Relaxed structures from a DFT study of Cu on Ga's site at the As core of the 90° Shockley partial in GaAs (F-43m)

They can include metastable forms and reference structures, such as a clean host or a free molecule. Learned potentials proposed many of the starting structures, and made any amorphous part.

The defect in the dipole's cell (As288CuGa287), relaxed in r2SCAN:
576
Lattice="19.6274 -19.6999 0.0151 21.968 19.6999 -0.0305 0 0 16.0337" pbc="T T T"
Ga 22.721 -15.992 0.009
As 22.623 -13.537 0.006
Ga 17.999 -12.709 0.009
As 10.982 -10.253 0.018
As 17.968 -10.248 0.006
Ga 20.286 -9.433 0.004
As 20.32 -6.974 0.005
As 27.201 -6.988 0.001
Ga 22.638 -6.152 0.002
Ga 29.505 -6.19 0.02
Ga 8.598 -6.123 0.014
Ga 15.7 -6.141 0
As 36.214 -3.783 -0.006
As 8.506 -3.661 0.015
As 22.756 -3.694 -0.001
As 29.557 -3.741 0.022
Ga 3.811 -2.87 0.011
Ga 18.186 -2.868 0.001
Ga 25.076 -2.863 -0.004
As 18.526 -0.423 0
Ga 1.108 0.419 0.014
As 35.445 2.837 0.006
As 21.149 2.871 -0.004
As 14.359 3.003 -0.007
Ga 23.487 3.701 -0.004
Ga 37.75 3.71 -0.018
Ga 16.646 3.756 -0.002
As 30.614 6.086 0.03
As 16.713 6.191 0.006
As 23.591 6.158 -0.002
Ga 19.009 6.994 -0.002
Ga 25.926 6.964 0.004
Ga 32.942 6.954 0
As 12.133 9.418 -0.009
As 19.025 9.44 0.003
As 25.953 9.43 -0.003
Ga 14.428 10.221 0.03
Ga 21.324 10.264 -0.006
Ga 28.279 10.252 0.008
As 21.281 12.72 -0.01
As 28.25 12.721 -0.008
Ga 16.682 13.478 -0.007
Ga 23.585 13.54 -0.014
As 23.474 15.998 -0.023
Ga 18.839 16.803 -0.019
As 3.457 -0.416 0.068
Ga 7.901 0.415 0.063
Ga 30.646 3.582 0.127
As 14.396 12.66 0.075
Ga 31.85 -2.933 0.219
Ga 13.894 0.62 0.254
As 32.326 -0.529 0.764
Ga 11.633 0.616 1.317
As 34.68 -0.592 1.729
Ga 12.176 -6.057 1.944
As 12.236 -3.57 1.856
Ga 24.332 0.417 1.934
As 10.969 2.936 1.9
Ga 8.704 7.018 1.949
As 16.981 -16.816 2.007
Ga 19.282 -15.985 2.013
As 19.168 -13.533 2.01
As 26.046 -13.501 1.989
Ga 14.473 -12.738 2.013
Ga 21.471 -12.714 2.008
As 14.47 -10.256 2.007
As 21.436 -10.261 2.006
As 28.307 -10.252 1.991
Ga 30.616 -9.494 2.004
Ga 9.818 -9.397 2.027
Ga 16.801 -9.43 2.013
Ga 23.736 -9.434 2.007
As 30.603 -7.069 2.012
As 16.839 -6.962 2.018
As 23.762 -6.987 2.005
As 9.828 -6.902 2.014
Ga 19.176 -6.151 2.011
Ga 26.065 -6.179 2.001
As 5.025 -3.674 2.023
As 19.301 -3.691 2.016
As 26.147 -3.734 1.997
Ga 35.075 -3.002 2.006
Ga 21.641 -2.858 2.002
Ga 28.435 -2.916 2.011
Ga 14.676 -2.815 1.98
As 28.891 -0.523 1.964
As 21.969 -0.411 1.983
Ga 17.492 0.423 2.026
Ga 39.267 0.431 1.97
As 4.238 2.875 1.998
As 17.719 2.876 2.004
As 24.652 2.865 1.986
Ga 27.04 3.647 1.997
Ga 34.122 3.584 2.005
Ga 20.029 3.701 2.002
Ga 6.49 3.761 1.961
Ga 13.215 3.825 1.973
As 27.101 6.124 1.999
As 34.116 6.086 1.991
As 13.271 6.243 2.003
As 20.133 6.156 2.002
Ga 29.452 6.927 2.038
Ga 15.577 6.992 2.011
Ga 22.445 6.984 2.001
As 15.58 9.428 2.027
As 22.476 9.443 2
As 29.467 9.422 2.011
Ga 17.872 10.247 2.008
Ga 24.793 10.264 1.999
As 17.829 12.694 2.006
As 24.763 12.728 1.994
Ga 20.115 13.527 1.995
Ga 27.081 13.562 1.998
As 20.001 15.98 1.983
Ga 22.282 16.815 1.978
As 21.962 19.273 1.98
Ga 32.878 -6.254 2.114
Ga 7.344 -2.801 2.06
As 15.193 -0.399 2.062
Ga 4.641 0.428 2.06
As 31.784 2.667 2.12
As 32.818 -3.822 2.247
As 7.029 -0.346 2.2
Cu 31.023 0.395 2.485
As 11.758 -0.364 3.651
Ga 11.177 -2.76 3.914
As 38.067 -0.425 3.913
Ga 27.683 0.363 3.873
Ga 35.666 0.413 3.854
Ga 9.859 3.81 3.931
As 9.847 6.239 3.946
As 20.439 -16.823 4.015
Ga 22.727 -15.989 4.017
As 15.677 -13.543 4.012
As 22.618 -13.541 4.013
Ga 17.995 -12.719 4.013
Ga 24.908 -12.716 4.008
As 10.983 -10.265 4.024
As 17.97 -10.259 4.012
As 24.865 -10.272 4.008
Ga 27.161 -9.47 4
Ga 13.303 -9.392 4.003
Ga 20.287 -9.44 4.011
As 20.324 -6.983 4.01
As 27.16 -7.039 4.007
As 13.322 -6.9 3.983
Ga 29.468 -6.311 4.015
Ga 22.637 -6.154 4.007
Ga 15.678 -6.111 4.019
Ga 8.672 -6.014 4.024
As 29.453 -3.903 3.998
As 36.224 -3.756 4.022
As 22.754 -3.701 4.004
As 15.774 -3.642 4.029
As 8.695 -3.501 4.028
Ga 3.785 -2.882 4.016
Ga 25.07 -2.876 3.997
Ga 18.157 -2.849 4.017
As 3.448 -0.425 4.015
As 25.357 -0.43 3.967
Ga 1.124 0.423 3.993
Ga 20.87 0.422 4.018
As 28.181 2.797 4.014
As 14.291 2.881 3.961
As 21.16 2.872 4.002
As 35.415 2.861 3.982
As 7.575 2.997 3.988
Ga 16.589 3.694 4.003
Ga 23.5 3.696 3.991
Ga 37.745 3.695 3.975
As 16.685 6.147 4.013
As 23.604 6.159 3.998
Ga 32.94 6.936 3.999
Ga 12.139 7.025 4.005
Ga 18.988 6.966 4.005
Ga 25.939 6.975 3.997
As 19.013 9.418 4.006
As 25.974 9.449 3.998
As 12.129 9.451 4.01
Ga 14.436 10.213 4.035
Ga 21.313 10.251 4.004
Ga 28.306 10.289 4.006
As 21.272 12.707 3.998
As 28.307 12.778 3.996
Ga 16.682 13.497 4.015
Ga 23.574 13.529 3.994
As 23.456 15.985 3.985
Ga 18.84 16.825 3.977
As 18.513 -0.405 4.069
Ga 14.059 0.413 4.053
Ga 30.624 3.545 4.082
As 30.61 6.063 4.057
As 14.413 12.643 4.071
Ga 31.638 -2.948 4.258
Ga 8.06 0.61 4.272
As 31.098 -0.549 4.728
Ga 10.316 0.608 5.338
As 28.834 -0.633 5.783
As 34.763 -0.476 5.919
Ga 39.244 0.419 5.922
As 10.946 2.928 5.911
As 16.96 -16.824 6.013
Ga 19.268 -15.996 6.018
As 19.16 -13.541 6.02
As 26.044 -13.501 6.025
Ga 14.503 -12.707 6.015
Ga 21.465 -12.722 6.019
As 21.429 -10.267 6.018
As 28.309 -10.255 6.004
As 14.483 -10.236 6.004
Ga 30.61 -9.475 6.031
Ga 9.818 -9.403 6.026
Ga 16.813 -9.425 6.013
Ga 23.73 -9.442 6.011
As 16.851 -6.964 6.009
As 23.751 -6.995 6.014
As 30.603 -7.048 6.039
As 9.827 -6.907 6.026
Ga 19.184 -6.152 6.012
Ga 26.056 -6.202 6.012
Ga 12.172 -6.059 6.006
As 26.119 -3.761 6.013
As 5.001 -3.702 6.012
As 19.31 -3.695 6.009
As 12.225 -3.567 6.003
Ga 28.419 -3.029 5.989
Ga 21.648 -2.864 6.009
Ga 35.067 -2.934 6.013
Ga 7.309 -2.823 6.012
As 21.983 -0.418 6.014
Ga 4.477 0.425 6.045
Ga 24.312 0.43 5.989
As 4.234 2.882 6.009
As 17.7 2.87 6.011
As 24.633 2.875 6.003
Ga 13.237 3.726 5.973
Ga 20.023 3.69 6.003
Ga 27.003 3.676 5.982
Ga 34.231 3.676 6.028
Ga 6.498 3.762 6.018
As 20.128 6.149 6.008
As 27.088 6.144 6.007
As 34.154 6.145 6.004
As 13.259 6.172 5.993
Ga 29.435 6.949 6.03
Ga 8.708 7.01 5.967
Ga 15.558 6.971 6.017
Ga 22.444 6.973 6.002
As 15.573 9.412 6.035
As 22.473 9.433 6.005
As 29.462 9.435 6.015
Ga 17.87 10.229 6.01
Ga 24.79 10.25 6.002
As 17.836 12.673 6.006
As 24.754 12.712 5.997
Ga 20.115 13.531 6
Ga 27.07 13.539 5.994
As 20.001 15.989 5.985
Ga 22.284 16.824 5.987
As 21.975 19.284 5.962
Ga 32.894 -6.269 6.088
Ga 14.637 -2.786 6.056
As 6.766 -0.407 6.094
Ga 17.33 0.426 6.069
As 31.916 2.803 6.145
As 32.851 -3.839 6.16
As 14.932 -0.335 6.195
Ga 32.505 0.394 6.451
As 10.192 -0.391 7.655
Ga 10.821 -2.785 7.914
As 25.497 -0.423 7.943
Ga 27.898 0.402 7.888
Ga 35.921 0.386 7.871
Ga 9.873 3.778 7.929
As 20.433 -16.825 8.023
Ga 22.722 -15.992 8.025
As 15.678 -13.533 8.024
As 22.623 -13.537 8.023
Ga 17.997 -12.711 8.026
Ga 24.904 -12.676 8.017
As 10.981 -10.258 8.035
As 17.967 -10.25 8.023
As 24.878 -10.234 8.017
Ga 13.311 -9.42 8.012
Ga 20.286 -9.433 8.022
Ga 27.182 -9.433 8.008
As 20.321 -6.974 8.022
As 27.201 -6.988 8.017
As 13.352 -6.944 7.99
Ga 22.639 -6.151 8.019
Ga 29.506 -6.196 8.038
Ga 8.598 -6.124 8.03
Ga 15.7 -6.142 8.017
As 36.222 -3.791 8
As 8.505 -3.662 8.032
As 15.825 -3.683 8.013
As 22.758 -3.692 8.019
As 29.562 -3.744 8.032
Ga 3.81 -2.871 8.027
Ga 18.186 -2.868 8.018
Ga 25.08 -2.863 8.01
As 18.528 -0.423 8.018
As 38.224 -0.437 7.962
Ga 1.109 0.418 8.029
Ga 20.856 0.424 8
As 28.191 2.845 7.98
As 35.446 2.824 8.015
As 7.628 2.887 7.999
As 21.149 2.871 8.011
As 14.359 3.004 8.01
Ga 23.488 3.701 8.005
Ga 37.753 3.707 8.001
Ga 16.647 3.758 8.015
As 30.605 6.096 8.041
As 9.841 6.21 7.965
As 16.712 6.192 8.021
As 23.59 6.158 8.012
Ga 32.94 6.948 8.009
Ga 12.14 6.987 7.995
Ga 19.01 6.994 8.014
Ga 25.925 6.963 8.013
As 12.134 9.415 8.005
As 19.025 9.441 8.018
As 25.953 9.429 8.012
Ga 14.429 10.216 8.041
Ga 28.279 10.249 8.02
Ga 21.324 10.264 8.009
As 21.281 12.719 8.005
As 28.25 12.719 8.007
Ga 16.685 13.47 8.006
Ga 23.585 13.539 8.002
As 23.473 15.996 7.992
Ga 18.844 16.799 7.994
As 3.457 -0.417 8.083
Ga 7.9 0.414 8.079
Ga 30.598 3.606 8.085
As 14.4 12.654 8.081
Ga 31.874 -3.011 8.232
Ga 13.894 0.621 8.272
As 32.436 -0.627 8.75
Ga 11.634 0.616 9.33
As 34.731 -0.618 9.762
As 12.236 -3.57 9.873
As 10.97 2.936 9.916
As 16.984 -16.817 10.024
Ga 19.285 -15.984 10.029
As 19.17 -13.532 10.027
As 26.045 -13.503 10.006
Ga 14.469 -12.749 10.03
Ga 21.473 -12.712 10.024
As 14.465 -10.264 10.024
As 21.438 -10.258 10.023
As 28.307 -10.256 10.008
Ga 30.616 -9.503 10.02
Ga 9.818 -9.398 10.043
Ga 16.798 -9.435 10.029
Ga 23.74 -9.43 10.023
As 30.606 -7.079 10.027
As 16.838 -6.965 10.034
As 23.767 -6.98 10.022
As 9.828 -6.903 10.03
Ga 19.174 -6.153 10.028
Ga 26.073 -6.172 10.018
Ga 12.175 -6.057 9.96
As 5.024 -3.676 10.04
As 19.301 -3.692 10.034
As 26.164 -3.717 10.015
Ga 35.105 -3.036 10.026
Ga 21.64 -2.859 10.019
Ga 28.471 -2.933 10.032
Ga 14.676 -2.815 9.997
As 28.785 -0.478 9.966
As 21.967 -0.411 10.002
Ga 17.493 0.424 10.044
Ga 24.326 0.423 9.95
Ga 39.274 0.43 9.982
As 4.238 2.873 10.014
As 17.72 2.878 10.02
As 24.644 2.869 10.004
Ga 34.153 3.564 10.02
Ga 20.031 3.702 10.019
Ga 27.023 3.659 10.012
Ga 6.49 3.76 9.977
Ga 13.216 3.825 9.989
As 27.094 6.131 10.016
As 34.101 6.069 10.008
As 13.272 6.242 10.02
As 20.133 6.157 10.019
Ga 8.703 7.015 9.965
Ga 15.578 6.992 10.027
Ga 22.446 6.983 10.018
As 15.58 9.428 10.043
As 22.476 9.442 10.016
As 29.465 9.425 10.027
Ga 17.873 10.245 10.024
Ga 24.793 10.262 10.016
As 17.831 12.691 10.022
As 24.762 12.726 10.01
Ga 20.116 13.524 10.012
Ga 27.08 13.559 10.014
As 20.003 15.978 9.999
Ga 22.283 16.813 9.995
As 21.967 19.272 9.995
Ga 32.891 -6.295 10.133
Ga 7.343 -2.803 10.076
As 15.194 -0.399 10.078
Ga 4.64 0.427 10.076
As 31.708 2.766 10.147
Ga 29.443 6.934 10.052
As 7.027 -0.347 10.215
As 32.852 -3.87 10.258
Ga 31.034 0.387 10.475
As 11.755 -0.362 11.666
Ga 11.176 -2.758 11.93
As 38.083 -0.429 11.928
Ga 27.653 0.395 11.929
Ga 35.695 0.412 11.895
Ga 9.86 3.808 11.947
As 20.44 -16.823 12.032
Ga 22.728 -15.99 12.033
As 15.676 -13.544 12.029
As 22.618 -13.541 12.029
Ga 17.996 -12.718 12.029
Ga 24.907 -12.717 12.024
As 10.982 -10.266 12.04
As 17.97 -10.259 12.028
As 24.865 -10.273 12.025
Ga 27.16 -9.474 12.016
Ga 13.303 -9.392 12.02
Ga 20.288 -9.439 12.027
As 20.325 -6.982 12.027
As 27.157 -7.043 12.024
As 13.322 -6.901 11.999
Ga 29.467 -6.329 12.03
Ga 22.639 -6.152 12.024
Ga 15.678 -6.112 12.035
Ga 8.671 -6.014 12.041
As 29.457 -3.918 12.022
As 22.757 -3.698 12.02
As 15.773 -3.643 12.045
As 8.694 -3.502 12.044
Ga 3.785 -2.884 12.033
Ga 25.075 -2.876 12.017
Ga 18.156 -2.849 12.033
As 3.448 -0.426 12.033
As 25.345 -0.424 11.992
Ga 1.125 0.423 12.01
Ga 20.869 0.423 12.037
As 28.158 2.821 12.043
As 14.292 2.881 11.977
As 21.16 2.873 12.021
As 35.419 2.856 12.008
As 7.575 2.996 12.004
Ga 16.59 3.695 12.02
Ga 23.5 3.698 12.016
Ga 37.752 3.697 11.991
As 16.685 6.148 12.03
As 9.848 6.237 11.963
As 23.603 6.16 12.018
Ga 32.942 6.937 12.023
Ga 12.139 7.023 12.022
Ga 18.988 6.966 12.023
Ga 25.938 6.974 12.022
As 12.13 9.447 12.028
As 19.013 9.418 12.024
As 25.974 9.448 12.018
Ga 21.313 10.25 12.021
Ga 28.305 10.289 12.025
As 21.272 12.706 12.016
As 28.306 12.778 12.014
Ga 16.687 13.486 12.036
Ga 23.575 13.528 12.012
As 23.455 15.984 12.002
Ga 18.848 16.818 11.997
As 36.234 -3.767 12.051
As 18.512 -0.404 12.086
Ga 14.057 0.413 12.068
As 30.6 6.092 12.084
Ga 14.439 10.204 12.058
As 14.419 12.631 12.1
Ga 30.584 3.602 12.151
Ga 31.667 -3.038 12.263
Ga 8.058 0.609 12.288
As 31.153 -0.636 12.789
Ga 10.315 0.608 13.356
As 28.853 -0.625 13.793
As 34.777 -0.478 13.937
Ga 39.246 0.42 13.945
As 10.946 2.928 13.928
As 16.962 -16.824 14.03
Ga 19.27 -15.995 14.034
As 19.161 -13.54 14.036
As 26.044 -13.501 14.041
Ga 14.505 -12.706 14.034
Ga 21.466 -12.721 14.035
As 21.43 -10.266 14.034
As 28.31 -10.255 14.02
As 14.484 -10.235 14.021
Ga 30.612 -9.477 14.048
Ga 9.818 -9.401 14.044
Ga 16.813 -9.425 14.03
Ga 23.731 -9.441 14.027
As 16.851 -6.963 14.025
As 23.753 -6.993 14.03
As 9.827 -6.906 14.042
Ga 19.184 -6.151 14.029
Ga 26.058 -6.2 14.03
Ga 12.172 -6.058 14.022
As 26.124 -3.756 14.03
As 5.001 -3.702 14.03
As 19.309 -3.695 14.025
As 12.225 -3.566 14.018
Ga 28.428 -3.029 14.012
Ga 21.647 -2.864 14.026
Ga 35.068 -2.937 14.035
Ga 7.31 -2.824 14.029
As 21.98 -0.418 14.033
Ga 24.308 0.431 14.022
As 4.234 2.883 14.026
As 17.7 2.87 14.028
As 24.633 2.876 14.028
Ga 13.237 3.726 13.99
Ga 20.023 3.691 14.022
Ga 27.004 3.673 14.039
Ga 6.498 3.762 14.034
As 20.128 6.149 14.026
As 27.088 6.142 14.034
As 34.155 6.148 14.026
As 13.26 6.171 14.011
Ga 8.709 7.009 13.983
Ga 15.559 6.97 14.037
Ga 22.444 6.973 14.022
As 22.473 9.433 14.023
As 29.46 9.439 14.038
Ga 17.871 10.228 14.03
Ga 24.79 10.25 14.021
As 17.837 12.673 14.03
As 24.754 12.713 14.015
Ga 20.116 13.531 14.019
Ga 27.07 13.54 14.012
As 20.002 15.988 14.008
Ga 22.285 16.823 14.006
As 21.976 19.284 13.981
As 30.603 -7.049 14.058
Ga 32.895 -6.271 14.115
Ga 14.637 -2.786 14.072
As 6.766 -0.407 14.112
Ga 4.477 0.426 14.062
Ga 17.328 0.427 14.086
Ga 34.232 3.68 14.052
Ga 29.433 6.955 14.07
As 15.574 9.41 14.059
As 32.852 -3.839 14.206
As 14.93 -0.335 14.211
As 31.913 2.812 14.159
Ga 32.546 0.421 14.502
As 10.193 -0.391 15.674
Ga 10.823 -2.786 15.931
Ga 35.914 0.397 15.902
Ga 9.874 3.779 15.946
As 20.432 -16.824 16.041
As 15.681 -13.53 16.042
Ga 24.904 -12.675 16.033
As 24.878 -10.234 16.033
Ga 13.313 -9.418 16.03
Ga 27.182 -9.432 16.024
As 13.352 -6.941 16.006
As 15.825 -3.682 16.029
As 25.508 -0.428 15.96
As 38.218 -0.434 15.981
Ga 20.853 0.423 16.019
Ga 27.931 0.374 15.979
As 28.222 2.826 16.012
As 7.628 2.888 16.016
As 9.841 6.211 15.982
Ga 12.14 6.988 16.013
